Relaxed surfaces of B5TiHfNbSn (P-6m2)

Miller indices refer to the conventional cell with roughly a = 3.1 Å, c = 24.1 Å. A slab's termination, or an adsorbate's site, needn't be the most stable one. Unless it was free, the lattice is the bulk crystal's, which may come from another functional.

A (0001) slab (10 B, 2 Hf, 2 Nb, 2 Sn and 2 Ti atoms), relaxed in r2SCAN:
18
Lattice="3.1181 0 0 -1.559 2.7003 0 0 0 36.1457" pbc="T T F"
Sn 0 1.8 7.274
Nb 0 0 9.803
B 1.559 0.9 11.391
B 0 1.8 11.397
Hf 0 0 13.142
B 1.559 0.9 14.892
B 0 1.8 14.893
Ti 0 0 16.488
B 1.559 0.9 18.073
B 0 1.8 18.073
Ti 0 0 19.658
B 1.559 0.9 21.253
B 0 1.8 21.253
Hf 0 0 23.004
B 0 1.8 24.749
B 1.559 0.9 24.755
Nb 0 0 26.343
Sn 0 1.8 28.871

A (10-14) slab (50 B, 10 Hf, 10 Nb, 10 Sn and 10 Ti atoms), relaxed in r2SCAN with the first 36 atoms held:
90
Lattice="3.1181 0 0 0 26.3599 0 0 0 28.0439" pbc="T T F"
Sn 1.559 9.276 11.832
B 0 20.515 11.948
B 1.559 1.05 12.084
Hf 1.559 18.549 12.051
B 0 16.589 12.157
Ti 0 25.593 12.255
B 1.559 23.778 12.426
Nb 1.559 6.412 12.52
B 0 4.607 12.695
Sn 1.559 11.921 13.02
B 1.559 16.229 12.983
Nb 0 14.415 13.154
B 0 23.409 13.247
Ti 1.559 21.594 13.419
B 1.559 4.229 13.512
Hf 0 2.278 13.623
B 0 19.774 13.588
B 1.559 0.316 13.728
Sn 0 8.169 14.296
B 1.559 19.409 14.411
Hf 0 17.443 14.514
B 0 26.303 14.547
B 1.559 15.483 14.621
Ti 1.559 24.487 14.718
B 0 22.672 14.89
Nb 0 5.306 14.983
B 1.559 3.5 15.159
B 0 15.123 15.446
Sn 0 10.814 15.484
Nb 1.559 13.309 15.617
B 1.559 22.303 15.711
Ti 0 20.488 15.882
B 0 3.123 15.976
Hf 1.559 1.172 16.086
B 1.559 18.668 16.051
B 0 25.569 16.191
B 0 6.852 7.845
Nb 1.559 8.54 7.802
B 1.559 25.757 7.854
B 0 25.533 8.299
B 1.559 6.351 8.42
Ti 1.559 23.642 8.624
Hf 0 4.448 8.712
Sn 0 10.66 8.827
B 0 22.011 8.813
B 1.559 2.581 8.906
B 1.559 21.54 9.423
B 0 2.163 9.593
Hf 0 19.629 9.599
Ti 1.559 0.345 9.849
B 1.559 17.764 9.751
B 0 24.84 9.987
Nb 0 7.557 10.09
Sn 0 13.252 10.095
B 1.559 5.689 10.203
B 0 17.32 10.378
Nb 1.559 15.575 10.704
B 1.559 24.48 10.808
B 0 5.326 11.021
Ti 0 22.666 11.019
B 1.559 20.852 11.123
Hf 1.559 3.392 11.199
B 0 1.432 11.279
B 0 18.291 16.863
Sn 1.559 6.952 16.98
Hf 1.559 16.331 16.953
B 1.559 25.218 17.016
B 0 14.391 17.126
Ti 0 23.383 17.12
B 1.559 21.58 17.328
Nb 1.559 4.126 17.517
B 0 2.384 17.771
Nb 0 12.179 18.034
B 1.559 14.009 17.952
Sn 1.559 9.59 18.083
B 0 21.212 18.134
Ti 1.559 19.38 18.244
B 1.559 1.942 18.416
Hf 0 0.058 18.533
B 0 17.592 18.59
B 1.559 24.498 18.717
B 1.559 17.141 19.235
B 0 24.02 19.341
Hf 0 15.235 19.437
Ti 1.559 22.402 19.441
Sn 0 5.707 19.61
B 1.559 13.31 19.745
B 0 12.786 20.314
Nb 1.559 11.07 20.417
Sn 0 8.548 20.856

A (10-14) slab (50 B, 10 Hf, 10 Nb, 10 Sn and 10 Ti atoms), relaxed in r2SCAN with the first 31 atoms held:
90
Lattice="3.1181 0 0 0 26.3599 0 0 0 27.1447" pbc="T T F"
Sn 1.559 9.276 11.832
B 0 20.515 11.948
B 1.559 1.05 12.084
Hf 1.559 18.549 12.051
B 0 16.589 12.157
Ti 0 25.593 12.255
B 1.559 23.778 12.426
Nb 1.559 6.412 12.52
B 0 4.607 12.695
Sn 1.559 11.921 13.02
B 1.559 16.229 12.983
Nb 0 14.415 13.154
B 0 23.409 13.247
Ti 1.559 21.594 13.419
B 1.559 4.229 13.512
Hf 0 2.278 13.623
B 0 19.774 13.588
B 1.559 0.316 13.728
Sn 0 8.169 14.296
B 1.559 19.409 14.411
Hf 0 17.443 14.514
B 0 26.303 14.547
B 1.559 15.483 14.621
Ti 1.559 24.487 14.718
B 0 22.672 14.89
Nb 0 5.306 14.983
B 1.559 3.5 15.159
B 0 15.123 15.446
Sn 0 10.814 15.484
Nb 1.559 13.309 15.617
B 1.559 22.303 15.711
Sn 1.559 14.34 7.543
B 0 6.821 7.836
Nb 1.559 8.502 7.753
B 1.559 25.785 7.862
B 1.559 18.337 8.167
Nb 0 16.766 8.285
B 0 25.552 8.305
B 1.559 6.332 8.419
Ti 1.559 23.661 8.625
Hf 0 4.433 8.711
Sn 0 10.625 8.735
B 0 22.06 8.834
B 1.559 2.571 8.907
Hf 0 19.635 9.477
B 1.559 21.593 9.46
B 0 2.159 9.597
B 1.559 17.719 9.766
Ti 1.559 0.35 9.855
B 0 24.85 9.991
Nb 0 7.546 10.079
B 1.559 5.681 10.199
Sn 0 13.118 10.177
B 0 17.338 10.55
Nb 1.559 15.509 10.651
B 1.559 24.488 10.811
B 0 5.325 11.021
Ti 0 22.676 11.029
B 1.559 20.859 11.12
Hf 1.559 3.39 11.2
B 0 1.433 11.283
Ti 0 20.496 15.867
B 0 3.118 15.978
B 1.559 18.676 16.046
Hf 1.559 1.173 16.055
B 0 25.596 16.204
Hf 1.559 16.352 16.94
B 0 18.304 16.86
B 1.559 25.23 17.017
Sn 1.559 6.999 17.073
B 0 14.414 17.061
Ti 0 23.39 17.116
B 1.559 21.581 17.325
Nb 1.559 4.141 17.458
B 0 2.392 17.771
B 1.559 14.073 17.87
B 0 21.213 18.131
Nb 0 12.291 18.187
Ti 1.559 19.38 18.241
Sn 1.559 9.693 18.311
B 1.559 1.942 18.406
Hf 0 0.071 18.525
B 0 17.571 18.574
B 1.559 24.504 18.713
B 1.559 17.152 19.222
B 0 24.024 19.336
B 1.559 13.362 19.418
Hf 0 15.196 19.444
Ti 1.559 22.407 19.438
Sn 0 5.37 19.691

A (10-13) slab (50 B, 10 Hf, 10 Nb, 10 Sn and 10 Ti atoms), relaxed in r2SCAN with the first 33 atoms held:
90
Lattice="3.1181 0 0 1.559 25.3733 0 0 0 27.6339" pbc="T T F"
B 3.118 23.362 11.604
Hf 3.118 18.121 11.738
B 1.559 4.873 12.024
B 1.559 16.181 12.034
Hf 3.118 2.941 12.323
Sn 3.118 8.87 12.421
B 1.559 23.074 12.457
B 1.559 0.998 12.618
Ti 3.118 21.284 12.804
B 3.118 15.903 12.89
B 1.559 19.489 13.149
Nb 1.559 14.113 13.237
Sn 3.118 11.618 13.346
Nb 3.118 6.087 13.383
B 3.118 0.707 13.47
B 1.559 4.307 13.733
Ti 3.118 24.29 13.816
B 3.118 19.206 14.003
B 1.559 22.499 14.163
Hf 1.559 17.259 14.297
B 3.118 4.011 14.583
B 3.118 15.319 14.593
Hf 1.559 2.079 14.882
Sn 1.559 8.008 14.98
B 3.118 22.212 15.016
B 3.118 0.136 15.177
B 1.559 15.04 15.449
Ti 1.559 20.422 15.363
B 3.118 18.627 15.708
Nb 3.118 13.251 15.796
Nb 1.559 5.225 15.942
Sn 1.559 10.756 15.905
B 3.118 25.219 16.029
Sn 3.118 13.496 7.671
B 1.559 2.458 7.809
B 3.118 17.535 7.889
Ti 3.118 22.888 7.906
Nb 1.559 15.986 8.158
B 1.559 21.326 8.172
B 3.118 2.339 8.301
Nb 3.118 7.766 8.466
B 1.559 6.102 8.7
Ti 1.559 0.526 8.851
B 3.118 20.909 8.852
Hf 1.559 18.958 9.062
B 1.559 24.152 9.111
Sn 1.559 9.981 9.19
B 3.118 5.706 9.383
B 3.118 17.076 9.541
Hf 1.559 3.827 9.729
B 3.118 23.88 9.942
B 3.118 1.839 10.073
Ti 1.559 22.12 10.325
Sn 1.559 12.553 10.431
B 1.559 16.771 10.358
Nb 3.118 14.966 10.641
B 3.118 20.317 10.576
B 1.559 1.559 10.92
Nb 1.559 7.006 10.875
B 3.118 5.173 11.17
Ti 1.559 25.131 11.289
B 1.559 20.033 11.417
B 3.118 3.442 16.309
Ti 1.559 23.452 16.357
B 1.559 18.325 16.551
B 3.118 21.651 16.703
Hf 3.118 16.389 16.817
B 1.559 3.152 17.15
B 1.559 14.475 17.123
Hf 3.118 1.22 17.401
B 1.559 21.36 17.543
B 3.118 24.697 17.735
Sn 3.118 7.108 17.848
Ti 3.118 19.523 17.884
B 3.118 14.212 17.964
B 1.559 17.712 18.318
Nb 1.559 12.465 18.443
Nb 3.118 4.31 18.529
B 1.559 24.415 18.571
Sn 3.118 9.9 18.842
Ti 3.118 22.649 18.794
B 1.559 2.574 18.981
B 3.118 17.377 19.03
B 1.559 20.833 19.281
Hf 1.559 15.471 19.421
B 3.118 13.641 19.571
B 3.118 2.208 19.666
B 3.118 20.661 19.764
Hf 1.559 0.399 19.92
Sn 1.559 5.728 20.648

A (10-12) slab (50 B, 10 Hf, 10 Nb, 10 Sn and 10 Ti atoms), relaxed in r2SCAN with the first 37 atoms held:
90
Lattice="3.1181 0 0 0 24.6443 0 0 0 29.1872" pbc="T T F"
B 1.559 15.574 12.004
Ti 0 20.73 12.24
B 0 4.533 12.292
B 1.559 0.926 12.404
B 1.559 18.981 12.769
B 0 15.387 12.885
Ti 0 23.824 12.935
Sn 0 8.343 13.148
B 1.559 4.326 13.168
Nb 1.559 13.643 13.416
B 1.559 22.08 13.465
B 0 18.787 13.648
Hf 0 2.437 13.666
Sn 0 11.172 13.783
Hf 1.559 16.882 14.143
B 1.559 0.535 14.161
B 0 21.883 14.344
Nb 0 5.675 14.394
B 0 14.983 14.639
B 1.559 3.941 14.927
Ti 1.559 20.138 14.874
B 0 0.334 15.039
B 0 18.389 15.404
B 1.559 14.795 15.519
Ti 1.559 23.233 15.569
B 0 3.735 15.803
Sn 1.559 7.752 15.782
Nb 0 13.051 16.05
B 0 21.488 16.1
Hf 1.559 1.845 16.301
B 1.559 18.196 16.283
Sn 1.559 10.581 16.418
Hf 0 16.29 16.778
B 0 24.587 16.796
Nb 1.559 5.084 17.028
B 1.559 21.291 16.978
B 1.559 14.391 17.274
B 1.559 20.059 7.841
B 0 19.864 8.317
B 1.559 23.146 8.576
Hf 1.559 17.936 8.901
B 0 23.028 9.103
B 1.559 1.559 9.206
Nb 0 6.875 9.369
B 0 16.185 9.45
B 0 1.528 9.736
B 1.559 5.236 9.742
Ti 1.559 21.24 9.698
Sn 1.559 9.143 9.931
B 0 19.488 10.127
B 1.559 15.905 10.163
Ti 1.559 24.371 10.409
B 0 4.904 10.455
Sn 1.559 11.894 10.66
Nb 0 14.271 10.799
B 0 22.642 10.868
Hf 1.559 3.089 11.013
B 1.559 19.309 11.009
B 0 1.146 11.534
Hf 0 17.452 11.55
B 1.559 22.45 11.737
Nb 1.559 6.346 11.815
Ti 0 19.541 17.482
B 0 3.355 17.591
B 1.559 24.396 17.642
B 1.559 17.774 18.041
B 0 14.178 18.171
Ti 0 22.659 18.174
B 1.559 3.155 18.464
Nb 1.559 12.416 18.637
Sn 0 7.077 18.675
B 1.559 20.915 18.692
Hf 0 1.242 18.905
B 0 17.6 18.925
Sn 0 9.889 19.197
Hf 1.559 15.626 19.405
B 1.559 24.028 19.405
B 0 20.713 19.566
Nb 0 4.421 19.774
Ti 1.559 19.026 19.929
B 0 13.848 20.085
B 1.559 2.736 20.346
B 0 23.802 20.269
Ti 1.559 22.107 20.629
B 1.559 13.447 20.748
B 0 2.427 21.055
Nb 0 11.793 21.202
Hf 1.559 0.645 21.498
Sn 1.559 6.372 21.533
Sn 1.559 9.413 22.111

A (10-11) slab (40 B, 8 Hf, 8 Nb, 8 Sn and 8 Ti atoms), relaxed in r2SCAN with the first 28 atoms held:
72
Lattice="3.1181 0 0 1.559 24.1964 0 0 0 25.6253" pbc="T T F"
Hf 3.118 4.29 10.91
B 3.118 20.337 10.9
Nb 3.118 7.588 11.28
B 3.118 23.493 11.255
B 1.559 16.776 11.406
B 1.559 2.453 11.609
B 1.559 20.24 11.795
B 1.559 5.923 11.999
Nb 3.118 15.101 12.124
B 1.559 23.393 12.149
Sn 1.559 9.804 12.435
B 3.118 2.349 12.503
Hf 3.118 18.4 12.494
Sn 1.559 12.685 12.758
B 3.118 5.813 12.892
Ti 3.118 21.717 12.867
Ti 1.559 0.672 13.221
B 1.559 16.566 13.194
Hf 1.559 3.989 13.593
B 1.559 20.036 13.584
B 1.559 23.192 13.938
Nb 1.559 7.287 13.964
B 3.118 16.475 14.09
B 3.118 2.152 14.293
B 3.118 19.939 14.479
B 3.118 5.621 14.682
Nb 1.559 14.8 14.807
B 3.118 23.091 14.833
B 3.118 6.371 7.66
Ti 3.118 22.291 7.733
Ti 1.559 1.233 8.076
B 1.559 17.059 8.121
Hf 1.559 4.662 8.182
B 1.559 20.788 8.324
Nb 1.559 7.726 8.566
B 3.118 17.017 8.639
B 1.559 23.796 8.64
B 3.118 2.755 8.928
B 3.118 20.543 9.083
Sn 3.118 10.069 9.237
B 3.118 6.167 9.37
Nb 1.559 15.33 9.497
B 3.118 23.686 9.521
Sn 3.118 12.949 9.596
B 1.559 2.679 9.816
Hf 1.559 18.722 9.758
B 1.559 6.092 10.237
Ti 1.559 22.037 10.262
B 3.118 16.86 10.503
Ti 3.118 0.982 10.568
Hf 1.559 18.054 15.147
B 1.559 2.099 15.206
Sn 3.118 9.476 15.436
B 1.559 5.55 15.541
Ti 1.559 21.353 15.519
Sn 3.118 12.387 15.591
Ti 3.118 0.385 15.805
B 3.118 16.268 15.907
B 3.118 19.689 16.316
Hf 3.118 3.821 16.4
B 3.118 22.849 16.624
Nb 3.118 6.911 16.744
B 1.559 16.147 16.776
B 1.559 1.862 17.035
B 1.559 19.489 17.096
B 1.559 22.847 17.156
B 1.559 5.433 17.251
B 3.118 1.7 17.534
Nb 3.118 14.473 17.491
Hf 3.118 17.811 17.794
Sn 1.559 9.098 18.347
Sn 1.559 12.192 18.55

A (10-10) slab (40 B, 8 Hf, 8 Nb, 8 Sn and 8 Ti atoms), relaxed in r2SCAN with the first 30 atoms held:
72
Lattice="3.1181 0 0 0 24.0453 0 0 0 25.8013" pbc="T T F"
B 0 0 11.1
B 0 3.176 11.1
B 0 6.668 11.1
Sn 0 10.573 11.1
Sn 0 13.472 11.1
B 0 17.378 11.1
B 0 20.869 11.1
B 1.559 0 12.001
B 1.559 3.173 12.001
B 1.559 6.658 12.001
B 1.559 17.387 12.001
B 1.559 20.873 12.001
Ti 0 1.586 12.901
Hf 0 4.923 12.901
Nb 0 8.243 12.901
Nb 0 15.803 12.901
Hf 0 19.122 12.901
Ti 0 22.46 12.901
B 1.559 0 13.801
B 1.559 3.176 13.801
B 1.559 6.668 13.801
Sn 1.559 10.573 13.801
Sn 1.559 13.472 13.801
B 1.559 17.378 13.801
B 1.559 20.869 13.801
B 0 0 14.701
B 0 3.173 14.701
B 0 6.658 14.701
B 0 17.387 14.701
B 0 20.873 14.701
Hf 0 4.895 7.594
Nb 0 15.691 7.743
Ti 0 22.501 7.741
Sn 1.559 13.288 7.94
Sn 1.559 10.304 7.951
B 1.559 6.563 8.425
B 1.559 17.232 8.448
B 1.559 3.306 8.463
B 1.559 21.077 8.5
B 1.559 23.942 8.528
B 0 6.701 9.202
B 0 17.415 9.215
B 0 0.036 9.314
B 0 3.188 9.271
B 0 20.888 9.294
Hf 1.559 19.118 10.135
Ti 1.559 1.603 10.225
Nb 1.559 8.233 10.168
Nb 1.559 15.725 10.235
Hf 1.559 4.939 10.265
Ti 1.559 22.465 10.325
Ti 1.559 1.58 15.474
Hf 1.559 19.117 15.533
Nb 1.559 8.326 15.559
Ti 1.559 22.445 15.575
Hf 1.559 4.926 15.658
Nb 1.559 15.826 15.661
B 0 3.154 16.507
B 0 20.86 16.525
B 0 24.013 16.487
B 0 6.618 16.569
B 0 17.37 16.587
Sn 0 13.645 16.882
Sn 0 10.69 16.988
B 1.559 0.109 17.274
B 1.559 2.967 17.303
B 1.559 6.783 17.345
B 1.559 20.742 17.334
B 1.559 17.496 17.366
Ti 0 1.544 18.059
Nb 0 8.216 18.154
Hf 0 19.166 18.208
